Relaxed point defects in Sr3Ta2O8 (C2/c)

Each is one defect in a periodic cell, named by the atoms that it adds and removes. Nearby atoms may have rearranged, and its site needn't be the most stable one. Unless it was free, the lattice is the bulk crystal's, which may come from another functional.

O in place of one Ta atom (O49Sr18Ta11, charge -4, atomic moments summing to 0.9 μB), loosely relaxed in r2SCAN:
78
Lattice="3.5778 0 -8.9168 -9.8815 0 0.1468 -4.9408 13.6231 0.0734" pbc="T T T"
Sr -3.181 13.082 -8.813
Sr -4.551 0.523 -8.71
Sr -8.094 8.472 -8.67
Sr -4.582 9.428 -8.713
O -5.866 7.338 -8.595
O -0.908 12.01 -8.592
O -0.544 2.82 -8.482
O -7.213 3.993 -8.293
O -2.186 8.624 -8.015
O -7.089 13.092 -7.958
Ta -1.052 1.232 -7.694
Ta -1.191 10.358 -7.713
Ta -6.093 5.637 -7.611
O -3.016 1.868 -7.471
O -8.107 6.351 -7.526
O -3.145 10.939 -7.423
O 0.584 0.574 -6.997
O -9.371 9.85 -6.862
O -4.396 5.306 -6.818
Sr -7.301 2.318 -6.611
Sr -2.359 6.635 -6.601
Sr -7.281 11.226 -6.506
O -0.218 5.528 -6.198
O -5.085 0.845 -6.145
O -5.159 10.025 -6.077
O -6.924 4.56 -5.906
O -1.364 1.82 -5.757
O -6.402 6.908 -5.791
O -11.341 11.042 -5.582
Ta -3.346 1.324 -5.483
Ta -8.29 5.996 -5.491
Ta -3.427 10.44 -5.407
O -2.465 8.666 -5.17
O -7.327 13.143 -5.035
O -3.54 2.927 -4.596
O -8.619 2.569 -4.529
O -3.628 12.075 -4.471
Sr -1.065 4.037 -4.375
O -8.635 7.593 -4.438
Sr -5.068 5.006 -4.261
Sr -0.13 0.508 -4.219
O -7.709 1.576 -4.206
O -2.721 6.176 -4.184
Sr -6.379 8.651 -4.223
Sr -9.99 9.536 -4.246
Sr -11.237 13.205 -4.232
O -7.762 10.695 -4.139
O -8.555 4.996 -3.853
O -3.965 0.437 -3.604
O -3.959 9.604 -3.568
Ta -2.995 7.788 -3.293
Ta -7.961 12.299 -3.194
O -4.943 7.253 -2.967
O -9.911 11.737 -2.892
O -0.978 2.192 -2.653
O -11.17 8.301 -2.45
O -6.224 12.654 -2.471
Sr -3.45 2.29 -2.111
O -4.891 4.074 -2.066
Sr -9.278 6.522 -2.102
Sr -4.042 11.461 -2.079
O -1.15 4.664 -2.032
O -6.926 8.334 -1.652
O -11.864 12.797 -1.568
O -8.253 2.438 -1.27
O -3.268 7.287 -1.313
O -8.232 11.643 -1.206
Ta -9.993 3.151 -1.024
Ta -5.23 7.806 -0.977
Ta -10.155 12.288 -0.867
O -4.181 0.393 -0.691
O -4.225 9.578 -0.642
O -8.798 4.856 -0.415
Sr -6.543 3.921 -0.349
Sr -3.114 5.031 -0.321
O -0.528 1.518 -0.078
O -5.469 6.202 -0.073
O -10.425 10.627 0.011

Sr in place of one O atom (O47Sr19Ta12, charge +2), loosely relaxed in r2SCAN:
78
Lattice="3.5778 0 -8.9168 -9.8815 0 0.1468 -4.9408 13.6231 0.0734" pbc="T T T"
Sr -4.517 9.534 -8.755
Sr -4.575 0.422 -8.65
Sr -3.195 13.037 -8.666
O -0.926 12.012 -8.648
O -5.851 7.519 -8.521
O -2.167 8.627 -8.056
O -7.034 13.202 -7.991
O -6.976 4.128 -7.917
Ta -1.169 1.338 -7.777
Ta -1.161 10.341 -7.756
Ta -6.05 5.907 -7.576
O -3.142 1.92 -7.448
O -8.079 6.427 -7.384
O -3.13 10.96 -7.433
O 0.569 0.905 -7.081
O -4.356 5.338 -6.9
O -9.332 9.875 -6.919
Sr -2.307 6.726 -6.606
Sr -7.196 2.237 -6.503
Sr -7.225 11.234 -6.539
O -0.235 5.334 -6.31
O -5.127 0.822 -6.142
O -5.129 9.88 -6.147
O -1.46 1.92 -5.787
O -6.386 6.446 -5.658
O -11.331 10.943 -5.624
Ta -3.4 1.302 -5.458
Ta -8.416 5.872 -5.466
Ta -3.422 10.341 -5.449
O -7.459 4.152 -5.09
O -2.427 8.621 -5.144
O -7.396 13.182 -5.086
Sr 0.018 0.464 -4.553
O -3.651 12.013 -4.559
O -8.616 7.478 -4.508
Sr -1.441 4.139 -4.443
Sr -11.255 13.006 -4.372
O -3.637 2.799 -4.313
Sr -5.022 5.015 -4.257
Sr -6.322 8.572 -4.311
Sr -9.949 9.51 -4.309
O -2.751 6.159 -4.194
O -7.62 10.675 -4.139
O -7.561 1.668 -3.978
O -4.011 0.383 -3.568
O -9.15 5.034 -3.588
O -3.966 9.558 -3.582
Ta -2.973 7.785 -3.274
Ta -8.16 3.366 -3.244
Ta -7.934 12.259 -3.219
O -0.065 2.537 -3.002
O -4.932 7.191 -2.977
O -9.871 11.664 -2.902
O -6.499 3.941 -2.472
O -6.289 13.024 -2.519
O -11.14 8.283 -2.445
Sr -5.591 1.76 -2.272
Sr -2.396 1.697 -2.127
Sr -9.025 6.937 -2.072
Sr -4.078 11.482 -2.148
O -1.768 4.035 -1.785
O -6.92 8.304 -1.698
O -11.701 13.073 -1.646
O -3.256 7.194 -1.3
O -8.139 11.684 -1.239
Ta -5.213 7.792 -1.012
Ta -10.027 3.449 -0.853
Ta -10.074 12.293 -0.932
O -4.096 0.424 -0.737
O -4.21 9.562 -0.709
O -8.979 5.1 -0.537
O -10.373 1.695 -0.116
O -5.466 6.16 -0.105
O -4.578 2.844 0.01
Sr -3.211 5.031 0.01
O -10.421 10.702 -0.028
Sr -6.804 4.136 0.071
Sr -11.726 8.577 0.157

Sr in place of one O atom (O47Sr19Ta12, charge +4), loosely relaxed in r2SCAN:
78
Lattice="3.5778 0 -8.9168 -9.8815 0 0.1468 -4.9408 13.6231 0.0734" pbc="T T T"
Sr -8.074 8.617 -8.698
O -1.013 3.04 -8.637
O -5.84 7.494 -8.599
O -6.862 11.12 -8.599
O -10.603 12.01 -8.459
O -2.299 8.608 -8.12
O -7.097 4.082 -7.985
Ta -1.29 10.277 -7.887
Ta -6.092 5.858 -7.694
Ta -1.053 1.508 -7.627
O -3.14 11.073 -7.503
O -2.801 0.702 -7.419
O -8.043 6.468 -7.401
O 0.557 0.694 -7.052
O -4.367 5.322 -7.049
O -9.524 9.692 -7.008
Sr -8.745 11.931 -6.682
Sr -2.237 6.681 -6.634
Sr -5.487 11.964 -6.561
Sr -7.096 2.183 -6.519
O -0.142 5.298 -6.27
O -4.84 9.689 -6.185
O -5.011 0.673 -6.092
O -1.49 2.096 -5.825
O -6.351 6.41 -5.733
O -11.244 11.023 -5.681
Ta -3.354 1.213 -5.35
Ta -8.321 5.821 -5.44
Ta -3.202 10.24 -5.41
O -2.201 8.57 -5.15
O -7.306 4.07 -5.092
O -7.126 13.164 -5.072
O -3.747 11.981 -4.706
O -3.692 2.871 -4.571
O -8.551 7.45 -4.541
Sr -6.297 8.576 -4.469
Sr -4.939 5.06 -4.4
Sr -9.856 9.46 -4.366
O -7.606 10.738 -4.403
Sr -0.02 0.649 -4.271
Sr -1.349 4.149 -4.342
O -2.646 6.16 -4.158
Sr -11.349 13.114 -4.246
O -7.632 1.61 -4.11
O -3.787 0.385 -3.553
O -8.874 5.007 -3.561
O -3.752 9.565 -3.602
Ta -7.868 3.301 -3.256
Ta -7.757 12.223 -3.28
Ta -2.847 7.781 -3.238
O 0.042 2.696 -3.051
O -4.866 7.263 -3.047
O -9.786 11.663 -3.021
O -6.153 3.778 -2.554
O -6.081 12.732 -2.536
O -11.04 8.366 -2.411
Sr -4.007 11.436 -2.204
Sr -4.137 2.367 -2.139
Sr -9.018 6.933 -2.13
O -2.021 3.682 -1.753
O -6.937 8.295 -1.792
O -11.802 12.811 -1.701
O -3.191 7.278 -1.311
O -8.129 11.716 -1.294
O -8.157 2.733 -1.236
Ta -5.223 7.798 -1.137
Ta -10.077 12.255 -1.135
Ta -10.164 3.299 -0.927
O -4.345 9.586 -0.795
O -9.197 5.043 -0.678
O -4.531 0.294 -0.417
Sr -8.11 0.635 -0.187
O -5.394 6.199 -0.177
Sr -6.813 4.31 -0.104
O -10.344 1.616 -0.038
Sr -3.133 5.107 0.038
Sr -6.615 13.134 -0.021
Sr -8.069 9.47 0.103

Sr in place of one O atom (O47Sr19Ta12, charge -2), loosely relaxed in r2SCAN:
78
Lattice="3.5778 0 -8.9168 -9.8815 0 0.1468 -4.9408 13.6231 0.0734" pbc="T T T"
Sr 0.391 5.091 -8.865
Sr -3.202 4.084 -8.801
O -0.919 2.979 -8.722
Sr -8.113 8.709 -8.719
O -5.896 7.457 -8.592
O -10.657 12.051 -8.334
O -2.402 8.485 -8.161
O -7.145 4.109 -7.967
O -7.134 13.274 -7.962
Ta -1.204 1.351 -7.771
Ta -6.129 5.858 -7.656
Ta -1.38 10.252 -7.693
O -3.279 11.182 -7.462
O -3.133 1.98 -7.422
O -8.084 6.465 -7.364
O 0.451 0.632 -7.027
O -4.413 5.355 -6.977
O -9.591 9.528 -6.933
Sr -2.293 6.717 -6.603
Sr -5.574 11.888 -6.563
Sr -7.398 2.184 -6.547
Sr -8.799 11.836 -6.53
O -0.178 5.349 -6.23
O -4.854 9.55 -6.149
O -1.33 2.093 -5.84
O -6.393 6.465 -5.7
O -11.139 11.209 -5.629
Ta -3.17 10.247 -5.536
Ta -3.269 1.383 -5.379
Ta -8.347 5.863 -5.405
O -7.356 4.107 -5.094
O -7.238 13.281 -5.137
O -2.172 8.489 -5.043
O -3.764 12.033 -4.719
O -3.666 3.019 -4.522
O -8.571 7.459 -4.463
Sr -1.372 4.107 -4.363
Sr -4.991 5.087 -4.359
Sr -6.327 8.711 -4.359
Sr -0.087 0.588 -4.338
Sr -9.915 9.514 -4.266
O -7.759 10.781 -4.333
O -7.679 1.658 -4.135
O -2.719 6.108 -4.144
Sr -11.386 13.098 -4.126
O -4.115 0.457 -3.779
O -8.908 5.001 -3.526
O -3.696 9.568 -3.54
Ta -7.901 3.287 -3.214
Ta -2.895 7.784 -3.24
Ta -7.988 12.347 -3.09
O 0.011 2.686 -3.021
O -4.897 7.258 -3.039
O -10.016 11.502 -2.914
O -6.188 3.774 -2.541
O -6.2 12.967 -2.503
O -11.062 8.208 -2.341
Sr -4.096 2.343 -2.173
Sr -4.073 11.487 -2.153
Sr -9.023 6.898 -2.069
O -6.989 8.201 -1.802
O -1.976 3.759 -1.741
O -11.823 12.953 -1.652
O -8 11.491 -1.276
O -8.162 2.686 -1.242
O -3.273 7.267 -1.245
Ta -10.007 12.346 -1.107
Ta -5.278 7.777 -1.048
Ta -10.144 3.276 -0.91
O -4.496 9.581 -0.771
O -4.095 0.494 -0.664
O -9.14 4.992 -0.602
O -5.454 6.097 -0.146
Sr -8.042 0.575 0.033
O -10.361 1.65 0.02
Sr -6.681 13.113 -0.013
Sr -8.114 9.515 0.105
O -10.262 10.784 0.143

Sr in place of one O atom (O47Sr19Ta12, charge +3, atomic moments summing to 0.7 μB), loosely relaxed in r2SCAN:
78
Lattice="3.5778 0 -8.9168 -9.8815 0 0.1468 -4.9408 13.6231 0.0734" pbc="T T T"
O -1.023 3.077 -8.664
Sr -8.07 8.636 -8.694
O -5.84 7.495 -8.603
O -6.859 11.074 -8.574
O -10.621 12.018 -8.464
O -2.294 8.612 -8.123
O -7.084 4.081 -7.979
Ta -1.288 10.295 -7.885
Ta -1.035 1.514 -7.678
Ta -6.088 5.859 -7.696
O -3.141 11.066 -7.503
O -2.799 0.693 -7.411
O -8.037 6.471 -7.402
O -4.359 5.338 -7.051
O 0.558 0.638 -7.012
O -9.525 9.701 -7.005
Sr -8.756 11.963 -6.663
Sr -2.233 6.692 -6.633
Sr -5.501 11.97 -6.563
Sr -7.123 2.156 -6.519
O -0.142 5.315 -6.27
O -4.839 9.672 -6.191
O -5.013 0.681 -6.083
O -1.501 2.081 -5.813
O -6.35 6.409 -5.732
O -11.251 11.023 -5.684
Ta -3.335 1.23 -5.351
Ta -8.319 5.824 -5.438
Ta -3.212 10.248 -5.419
O -7.312 4.068 -5.097
O -2.197 8.576 -5.144
O -7.141 13.152 -5.083
O -3.754 11.971 -4.705
O -3.682 2.897 -4.554
O -8.547 7.457 -4.54
Sr -6.29 8.583 -4.464
Sr -1.354 4.128 -4.36
Sr -4.938 5.054 -4.4
Sr -9.845 9.483 -4.364
O -7.578 10.722 -4.388
Sr -0.034 0.651 -4.301
O -2.643 6.16 -4.161
Sr -11.343 13.121 -4.231
O -7.629 1.618 -4.098
O -8.874 5.016 -3.565
O -3.762 9.556 -3.606
O -3.765 0.406 -3.545
Ta -7.869 3.305 -3.253
Ta -7.77 12.223 -3.264
Ta -2.844 7.784 -3.242
O 0.047 2.704 -3.049
O -4.861 7.254 -3.042
O -9.791 11.676 -3.04
O -6.157 3.794 -2.555
O -6.077 12.779 -2.533
O -11.035 8.363 -2.414
Sr -4.043 11.443 -2.215
Sr -4.138 2.356 -2.133
Sr -9.017 6.933 -2.131
O -6.932 8.282 -1.788
O -2.012 3.685 -1.748
O -11.846 12.772 -1.727
O -3.184 7.28 -1.309
O -8.116 11.677 -1.312
O -8.151 2.734 -1.236
Ta -5.215 7.8 -1.129
Ta -10.1 12.219 -1.118
Ta -10.157 3.292 -0.925
O -4.339 9.587 -0.794
O -9.191 5.044 -0.675
O -4.532 0.267 -0.421
Sr -8.079 0.619 -0.196
O -5.388 6.2 -0.17
Sr -6.8 4.299 -0.098
O -10.334 1.614 -0.038
Sr -3.129 5.101 0.039
Sr -6.663 13.144 -0.025
Sr -8.074 9.486 0.096

Sr in place of one O atom (O47Sr19Ta12, charge +1, atomic moments summing to 0.6 μB), loosely relaxed in r2SCAN:
78
Lattice="3.5778 0 -8.9168 -9.8815 0 0.1468 -4.9408 13.6231 0.0734" pbc="T T T"
Sr -4.516 9.535 -8.756
Sr -4.598 0.474 -8.696
O -0.922 12.018 -8.652
Sr -3.189 13.048 -8.674
O -5.858 7.533 -8.513
O -2.162 8.631 -8.049
O -7.033 13.192 -7.992
O -6.97 4.135 -7.935
Ta -1.172 1.33 -7.78
Ta -1.161 10.353 -7.758
Ta -6.055 5.899 -7.582
O -3.141 1.912 -7.446
O -8.076 6.428 -7.38
O -3.131 10.965 -7.433
O 0.564 0.893 -7.087
O -4.357 5.344 -6.879
O -9.331 9.882 -6.922
Sr -2.305 6.715 -6.603
Sr -7.205 2.254 -6.502
Sr -7.228 11.237 -6.542
O -0.237 5.338 -6.312
O -5.128 0.824 -6.146
O -5.128 9.881 -6.146
O -1.46 1.91 -5.794
O -6.392 6.453 -5.647
O -11.329 10.942 -5.625
Ta -3.4 1.295 -5.465
Ta -8.416 5.858 -5.439
Ta -3.419 10.343 -5.449
O -7.469 4.155 -5.09
O -2.426 8.62 -5.144
O -7.396 13.174 -5.089
O -3.65 12.007 -4.556
Sr 0.043 0.486 -4.55
O -8.609 7.491 -4.496
Sr -1.42 4.127 -4.435
Sr -11.258 13.021 -4.365
O -3.643 2.8 -4.329
Sr -5.04 5.011 -4.263
Sr -6.326 8.564 -4.311
Sr -9.947 9.509 -4.307
O -2.75 6.159 -4.191
O -7.625 10.672 -4.144
O -7.559 1.635 -3.983
O -4.008 0.382 -3.567
O -9.159 5.059 -3.595
O -3.967 9.557 -3.583
Ta -2.973 7.781 -3.273
Ta -8.171 3.35 -3.169
Ta -7.935 12.262 -3.223
O -0.106 2.461 -3.034
O -4.931 7.193 -2.97
O -9.87 11.658 -2.905
O -6.488 3.985 -2.463
O -6.282 12.998 -2.522
O -11.141 8.288 -2.445
Sr -5.609 1.779 -2.272
Sr -2.388 1.713 -2.124
Sr -9.026 6.922 -2.067
Sr -4.082 11.485 -2.15
O -1.768 4.06 -1.815
O -6.916 8.304 -1.69
O -11.713 13.035 -1.647
O -3.251 7.198 -1.299
O -8.14 11.683 -1.24
Ta -5.207 7.791 -1.008
Ta -10.011 3.455 -0.91
Ta -10.079 12.294 -0.933
O -4.101 0.422 -0.741
O -4.208 9.565 -0.707
O -8.953 5.124 -0.5
O -0.523 1.676 -0.28
O -5.452 6.165 -0.097
O -4.562 2.844 0.02
Sr -3.183 5.022 0.015
O -10.414 10.696 -0.028
Sr -6.8 4.131 0.078
Sr -11.72 8.569 0.168

Sr in place of one O atom (O47Sr19Ta12, charge -1, atomic moments summing to 0.8 μB), loosely relaxed in r2SCAN:
78
Lattice="3.5778 0 -8.9168 -9.8815 0 0.1468 -4.9408 13.6231 0.0734" pbc="T T T"
Sr 0.391 5.093 -8.867
Sr -3.209 4.094 -8.806
O -6.729 10.802 -8.755
O -0.91 2.97 -8.722
Sr -8.136 8.672 -8.704
O -5.894 7.466 -8.589
O -10.657 12.05 -8.327
O -2.411 8.496 -8.163
O -7.143 4.109 -7.974
O -7.135 13.253 -7.967
Ta -1.211 1.36 -7.777
Ta -6.127 5.86 -7.659
Ta -1.38 10.25 -7.684
O -3.275 11.193 -7.464
O -3.132 1.962 -7.424
O -8.085 6.463 -7.367
O 0.449 0.639 -7.07
O -4.414 5.353 -6.977
O -9.589 9.533 -6.913
Sr -7.387 2.193 -6.55
Sr -2.292 6.722 -6.604
Sr -8.785 11.822 -6.587
Sr -5.54 11.904 -6.532
O -0.18 5.343 -6.234
O -4.856 9.566 -6.157
O -1.338 2.055 -5.843
O -6.396 6.464 -5.702
O -11.143 11.207 -5.614
Ta -3.17 10.246 -5.526
Ta -3.257 1.372 -5.373
Ta -8.353 5.866 -5.407
O -7.359 4.107 -5.097
O -7.227 13.252 -5.11
O -2.165 8.493 -5.04
O -3.757 12.04 -4.708
O -3.676 3 -4.537
O -8.578 7.468 -4.471
Sr -1.368 4.111 -4.368
Sr -4.99 5.09 -4.368
Sr -6.318 8.682 -4.375
Sr -0.064 0.593 -4.32
Sr -9.924 9.516 -4.255
O -7.742 10.795 -4.318
O -7.668 1.655 -4.134
O -2.714 6.108 -4.141
Sr -11.389 13.103 -4.124
O -4.049 0.45 -3.73
O -3.7 9.562 -3.551
O -8.909 5.006 -3.527
Ta -7.898 3.294 -3.22
Ta -2.891 7.779 -3.237
Ta -7.953 12.344 -3.156
O 0.012 2.684 -3.029
O -4.898 7.26 -3.04
O -9.944 11.594 -2.909
O -6.187 3.779 -2.545
O -6.188 12.883 -2.52
O -11.063 8.233 -2.335
Sr -4.095 2.38 -2.178
Sr -9.02 6.905 -2.07
Sr -4.074 11.451 -2.146
O -6.987 8.234 -1.806
O -1.976 3.76 -1.75
O -11.849 12.868 -1.621
O -3.273 7.256 -1.252
O -8.081 11.581 -1.256
O -8.163 2.688 -1.246
Ta -5.28 7.779 -1.053
Ta -10.058 12.335 -1.027
Ta -10.144 3.285 -0.915
O -4.173 0.472 -0.724
O -4.468 9.567 -0.749
O -9.139 4.998 -0.607
O -5.462 6.104 -0.152
Sr -8.064 0.588 0.027
O -10.364 1.649 0.009
Sr -6.665 13.118 -0.012
Sr -8.112 9.513 0.112

Sr in place of one Ta atom (O48Sr19Ta11, charge -3), loosely relaxed in r2SCAN:
78
Lattice="3.5778 0 -8.9168 -9.8815 0 0.1468 -4.9408 13.6231 0.0734" pbc="T T T"
Sr -4.508 9.54 -8.78
Sr -4.554 0.475 -8.678
O -0.934 12.007 -8.678
O -0.754 2.875 -8.551
O -5.813 7.471 -8.634
O -2.149 8.644 -8.058
O -7.085 4.116 -8.028
O -7.113 13.108 -7.992
Ta -1.152 10.375 -7.769
Ta -1.133 1.245 -7.73
Ta -6.086 5.822 -7.693
O -8.04 6.478 -7.459
O -3.116 10.972 -7.458
O -3.056 1.857 -7.428
O 0.521 0.627 -7.053
O -4.361 5.312 -7.023
O -9.304 9.91 -6.947
Sr -2.304 6.678 -6.62
Sr -7.285 2.214 -6.529
Sr -7.191 11.23 -6.535
O -0.203 5.41 -6.346
O -5.05 0.789 -6.168
O -5.092 9.874 -6.175
O -6.299 6.61 -5.775
O -1.388 1.871 -5.75
O -11.301 10.955 -5.651
Ta -3.348 1.303 -5.456
Ta -3.377 10.359 -5.481
Ta -8.367 5.893 -5.432
O -7.246 4.314 -5.333
O -2.378 8.613 -5.17
O -7.329 13.131 -5.091
O -3.603 2.937 -4.58
O -8.517 7.626 -4.562
O -3.639 11.958 -4.562
Sr 0.023 0.486 -4.417
O -7.666 1.3 -4.407
Sr -4.982 5.037 -4.351
Sr -1.282 4.051 -4.324
Sr -6.284 8.596 -4.345
Sr -9.905 9.568 -4.304
Sr -11.209 13.128 -4.306
O -2.685 6.156 -4.204
O -7.638 10.681 -4.141
O -9.063 5.207 -3.735
O -3.897 0.452 -3.589
O -3.918 9.535 -3.61
Ta -2.933 7.778 -3.298
Ta -7.881 12.317 -3.224
Sr -7.699 3.23 -3.143
O -4.894 7.218 -2.992
O -0.172 2.462 -2.901
O -9.837 11.709 -2.912
O -11.103 8.306 -2.468
O -6.168 12.751 -2.518
O -5.598 3.94 -2.249
Sr -4.05 11.462 -2.164
Sr -3.829 2.413 -2.099
Sr -8.992 6.901 -2.131
O -1.919 3.948 -1.768
O -6.879 8.321 -1.707
O -11.856 12.759 -1.597
O -3.21 7.22 -1.327
O -8.168 11.685 -1.237
Ta -5.171 7.799 -1.026
O -8.244 2.541 -0.855
Ta -10.109 3.178 -0.931
Ta -10.134 12.303 -0.929
O -4.21 0.418 -0.71
O -9.087 5.001 -0.698
O -4.171 9.552 -0.708
O -0.688 1.571 -0.135
O -5.431 6.214 -0.085
Sr -6.67 4.031 0.027
Sr -3.15 5.041 0.025
O -10.354 10.651 -0.021
Sr -6.792 13.109 0.089
Sr -11.67 8.565 0.163

Sr in place of one Ta atom (O48Sr19Ta11, charge -2, atomic moments summing to 0.9 μB), loosely relaxed in r2SCAN:
78
Lattice="3.5778 0 -8.9168 -9.8815 0 0.1468 -4.9408 13.6231 0.0734" pbc="T T T"
Sr -4.503 9.543 -8.79
Sr -4.538 0.433 -8.658
O -0.935 11.995 -8.685
O -0.761 2.877 -8.564
O -5.803 7.457 -8.632
O -2.151 8.637 -8.073
O -7.107 4.115 -8.034
O -7.112 13.109 -7.988
Ta -1.152 10.366 -7.769
Ta -1.14 1.243 -7.734
Ta -6.08 5.851 -7.663
O -8.042 6.47 -7.468
O -3.115 10.965 -7.462
O -3.065 1.861 -7.43
O 0.518 0.638 -7.047
O -4.359 5.306 -7.008
O -9.308 9.898 -6.946
Sr -2.306 6.701 -6.633
Sr -7.311 2.214 -6.482
Sr -7.195 11.221 -6.534
O -0.201 5.412 -6.375
O -5.09 9.874 -6.174
O -5.079 0.82 -6.147
O -6.294 6.637 -5.79
O -1.396 1.88 -5.749
O -11.302 10.97 -5.654
Ta -3.366 1.307 -5.452
Ta -3.375 10.36 -5.486
Ta -8.374 5.915 -5.446
O -7.239 4.342 -5.346
O -2.368 8.617 -5.175
O -7.345 13.139 -5.097
O -3.599 2.946 -4.569
O -8.513 7.629 -4.567
O -3.643 11.961 -4.565
Sr -0.015 0.43 -4.459
Sr -1.284 4.077 -4.431
Sr -4.965 5.064 -4.384
O -7.734 1.334 -4.334
Sr -6.277 8.612 -4.33
Sr -9.906 9.579 -4.308
Sr -11.238 13.14 -4.278
O -2.668 6.152 -4.213
O -7.634 10.689 -4.135
O -9.09 5.211 -3.756
O -3.911 0.458 -3.593
O -3.907 9.532 -3.611
Ta -2.921 7.78 -3.305
Ta -7.89 12.32 -3.221
Sr -7.7 3.31 -3.14
O -4.881 7.213 -3.001
O -0.21 2.496 -2.86
O -9.844 11.72 -2.915
O -11.093 8.297 -2.468
O -6.175 12.778 -2.521
O -5.611 3.962 -2.259
Sr -4.055 11.454 -2.164
Sr -3.867 2.38 -2.111
Sr -8.987 6.898 -2.136
O -1.852 3.82 -1.818
O -6.875 8.3 -1.713
O -11.856 12.759 -1.594
O -3.199 7.193 -1.334
O -8.168 11.691 -1.24
Ta -5.164 7.787 -1.032
O -8.231 2.497 -0.909
Ta -10.135 12.298 -0.928
Ta -10.047 3.18 -0.813
O -4.205 0.418 -0.702
O -9.043 4.971 -0.669
O -4.161 9.534 -0.713
O -0.621 1.563 -0.059
O -5.42 6.193 -0.092
Sr -3.152 5.037 0.016
O -10.352 10.65 -0.022
Sr -6.673 4.025 0.059
Sr -6.788 13.102 0.097
Sr -11.676 8.572 0.151

Ta in place of one O atom (O47Sr18Ta13, charge +1), loosely relaxed in r2SCAN:
78
Lattice="3.5778 0 -8.9168 -9.8815 0 0.1468 -4.9408 13.6231 0.0734" pbc="T T T"
O -1.028 11.943 -8.74
O -0.945 2.987 -8.619
O -5.841 7.486 -8.588
O -2.194 8.604 -8.078
O -7.029 4.028 -8.008
Sr -9.306 13.558 -8.027
O -6.897 13.127 -7.892
Ta -1.205 10.323 -7.786
Ta -1.115 1.351 -7.718
Ta -6.1 5.863 -7.669
O -3.149 10.976 -7.463
O -3.095 1.822 -7.369
O -8.063 6.41 -7.433
O 0.654 0.948 -7.065
O -4.399 5.31 -6.998
O -9.322 9.96 -6.978
Sr -2.292 6.683 -6.632
Sr -7.116 2.216 -6.458
Sr -7.128 11.168 -6.504
O -0.187 5.368 -6.261
O -5.104 9.842 -6.17
O -5.108 0.86 -6.006
O -1.422 1.928 -5.695
O -6.374 6.515 -5.745
O -11.315 10.985 -5.668
Ta -3.389 10.359 -5.49
Ta -3.356 1.374 -5.357
Ta -8.374 5.905 -5.442
O -7.328 4.166 -5.162
O -2.378 8.63 -5.18
O -7.404 13.142 -5.102
O -3.627 11.995 -4.575
Sr -0.05 0.396 -4.547
O -3.636 3.017 -4.5
O -8.595 7.551 -4.55
Sr -4.943 5.119 -4.421
Sr -1.315 4.065 -4.31
Sr -6.306 8.608 -4.3
Sr -9.949 9.583 -4.312
Sr -11.239 13.108 -4.286
O -2.667 6.164 -4.202
O -7.694 10.683 -4.11
O -7.519 1.542 -3.906
O -8.956 5.103 -3.588
O -3.942 9.54 -3.621
O -3.896 0.515 -3.531
Ta -2.94 7.795 -3.295
Ta -7.788 3.479 -3.224
Ta -7.906 12.34 -3.239
O 0.18 2.568 -3.019
O -4.904 7.196 -3.008
O -9.916 11.792 -2.861
O -6.199 12.773 -2.569
O -6.157 4.053 -2.475
O -11.12 8.328 -2.452
Sr -4.095 11.46 -2.173
Sr -4.173 2.447 -2.128
Sr -9.003 6.983 -2.107
Ta -8.187 1.317 -1.925
O -1.94 3.662 -1.795
O -6.899 8.298 -1.719
O -11.819 13.283 -1.526
O -3.22 7.162 -1.331
O -8.183 11.807 -1.201
Ta -10.037 3.368 -0.968
Ta -5.194 7.748 -1.034
Ta -10.072 12.43 -0.925
O -9.072 5.041 -0.672
O -4.194 9.5 -0.721
O -4.117 0.54 -0.647
O -9.649 1.544 -0.29
O -5.457 6.122 -0.121
O -10.466 10.781 -0.098
Sr -3.156 5.018 0.031
Sr -6.704 13.231 0.012
Sr -6.81 3.975 0.063
Sr -11.721 8.605 0.123
Sr -8.109 9.588 0.113

Ta in place of one O atom (O47Sr18Ta13, charge +3), loosely relaxed in r2SCAN:
78
Lattice="3.5778 0 -8.9168 -9.8815 0 0.1468 -4.9408 13.6231 0.0734" pbc="T T T"
Sr -3.221 3.984 -8.802
Sr 0.32 5.053 -8.844
O -1.023 11.923 -8.77
O -0.964 2.963 -8.645
O -5.813 7.444 -8.602
O -2.206 8.594 -8.089
O -7.089 3.98 -7.957
Sr -9.332 13.529 -7.988
O -6.933 13.118 -7.928
Ta -1.204 10.303 -7.803
Ta -1.129 1.325 -7.742
Ta -6.09 5.876 -7.647
O -3.152 10.965 -7.474
O -3.099 1.818 -7.398
O -8.051 6.38 -7.446
O 0.629 0.878 -7.094
O -4.396 5.288 -7.016
O -9.324 9.933 -7.003
Sr -2.282 6.697 -6.628
Sr -7.157 11.129 -6.528
Sr -7.193 2.14 -6.428
O -0.168 5.345 -6.254
O -5.109 9.833 -6.176
O -5.131 0.92 -6.018
O -6.357 6.507 -5.76
O -1.411 1.907 -5.702
O -11.306 10.974 -5.691
Ta -8.357 5.907 -5.456
Ta -3.379 10.318 -5.508
Ta -3.362 1.39 -5.37
O -7.254 4.129 -5.178
O -2.365 8.612 -5.178
O -7.453 13.128 -5.147
Sr -0.08 0.215 -4.718
O -8.604 7.534 -4.578
O -3.592 11.942 -4.561
O -3.577 3.024 -4.481
Sr -4.884 5.122 -4.439
Sr -11.267 13.107 -4.353
Sr -1.277 4.064 -4.346
Sr -6.304 8.615 -4.289
Sr -9.97 9.569 -4.313
O -2.629 6.139 -4.196
O -7.738 10.696 -4.106
O -7.719 1.53 -4.02
O -3.923 0.521 -3.572
O -8.869 5.073 -3.613
O -3.949 9.497 -3.637
Ta -7.698 3.473 -3.328
Ta -2.938 7.769 -3.288
Ta -7.929 12.36 -3.264
O -4.909 7.166 -3.016
O -9.998 11.852 -2.85
O -9.551 2.722 -2.66
O -6.223 12.801 -2.619
O -6.126 4.004 -2.5
O -11.12 8.303 -2.442
Sr -4.155 11.399 -2.199
Sr -4.183 2.414 -2.138
Sr -8.999 6.957 -2.122
Ta -8.282 1.259 -1.99
O -1.996 3.661 -1.717
O -6.913 8.285 -1.738
O -11.861 13.519 -1.503
O -3.235 7.132 -1.329
O -8.206 11.788 -1.22
Ta -5.213 7.734 -1.05
Ta -10.047 12.417 -0.939
Ta -10.208 3.359 -0.817
O -4.108 0.526 -0.66
O -9.096 4.923 -0.712
O -4.208 9.471 -0.742
O -9.719 1.491 -0.376
O -5.499 6.108 -0.123
O -10.486 10.783 -0.13
Sr -6.727 13.154 0.032
Sr -11.735 8.593 0.095
Sr -8.105 9.569 0.11
